Relaxed crystal structures

SrZnOTe (P63mc), relaxed in HSE06:
{"group": "P6_3mc", "cell": {"a": 4.186, "c": 12.464}, "sites": [["Zn", "2a", 0, 0, 0], ["O", "2a", 0, 0, 0.1522], ["Sr", "2b", "1/3", "2/3", 0.1985], ["Te", "2b", "1/3", "2/3", 0.9107]]}

Sr2OTe (P3121), relaxed in HSE06:
{"group": "P3_121", "cell": {"a": 7.237, "c": 8.266}, "sites": [["O", "3a", 0.433, 0, "1/3"], ["Te", "3b", 0.351, 0, "5/6"], ["Sr", "6c", 0.4301, 0.2871, 0.1999]]}

Sr2OTe (I-42d), relaxed in HSE06:
{"group": "I-42d", "cell": {"a": 7.322, "c": 8.586}, "sites": [["O", "4a", 0, 0, 0], ["Te", "4b", 0, 0, 0.5], ["Sr", "8d", 0.1511, 0.25, 0.125]]}

Ba2OTe (P3121), relaxed in HSE06:
{"group": "P3_121", "cell": {"a": 7.666, "c": 8.67}, "sites": [["O", "3a", 0.4371, 0, "1/3"], ["Te", "3b", 0.3518, 0, "5/6"], ["Ba", "6c", 0.4238, 0.2856, 0.204]]}

Ba2OTe (C2/c), relaxed in HSE06:
{"group": "C2/c", "cell": {"a": 7.961, "b": 12.184, "c": 6.193, "beta": 112.17}, "sites": [["Te", "4e", 0, 0.3543, 0.25], ["O", "4e", 0, 0.9875, 0.25], ["Ba", "8f", 0.1997, 0.0995, 0.1233]]}

BaZnOTe (Cmcm), relaxed in HSE06:
{"group": "Cmcm", "cell": {"a": 4.271, "b": 14.133, "c": 6.279}, "sites": [["O", "4a", 0, 0, 0], ["Zn", "4c", 0, 0.0869, 0.25], ["Te", "4c", 0, 0.6943, 0.25], ["Ba", "4c", 0, 0.4083, 0.25]]}

CaZnOTe (P63mc), relaxed in HSE06:
{"group": "P6_3mc", "cell": {"a": 4.044, "c": 12.219}, "sites": [["Zn", "2a", 0, 0, 0], ["O", "2a", 0, 0, 0.1558], ["Ca", "2b", "1/3", "2/3", 0.1952], ["Te", "2b", "1/3", "2/3", 0.9036]]}

BaZnOTe (P63mc), relaxed in HSE06:
{"group": "P6_3mc", "cell": {"a": 4.326, "c": 12.862}, "sites": [["Zn", "2a", 0, 0, 0], ["O", "2a", 0, 0, 0.1474], ["Ba", "2b", "1/3", "2/3", 0.2014], ["Te", "2b", "1/3", "2/3", 0.9184]]}

BaZnOTe (P3m1), relaxed in HSE06:
{"group": "P3m1", "cell": {"a": 4.324, "c": 6.383}, "sites": [["Zn", "1a", 0, 0, 0], ["O", "1a", 0, 0, 0.2977], ["Ba", "1b", "1/3", "2/3", 0.401], ["Te", "1c", "2/3", "1/3", 0.8398]]}

BaZnOTe (R3m), relaxed in HSE06:
{"group": "R3m", "cell": {"a": 4.313, "c": 19.424}, "sites": [["Zn", "3a", 0, 0, 0], ["O", "3a", 0, 0, 0.0975], ["Ba", "3a", 0, 0, 0.7999], ["Te", "3a", 0, 0, 0.6116]]}
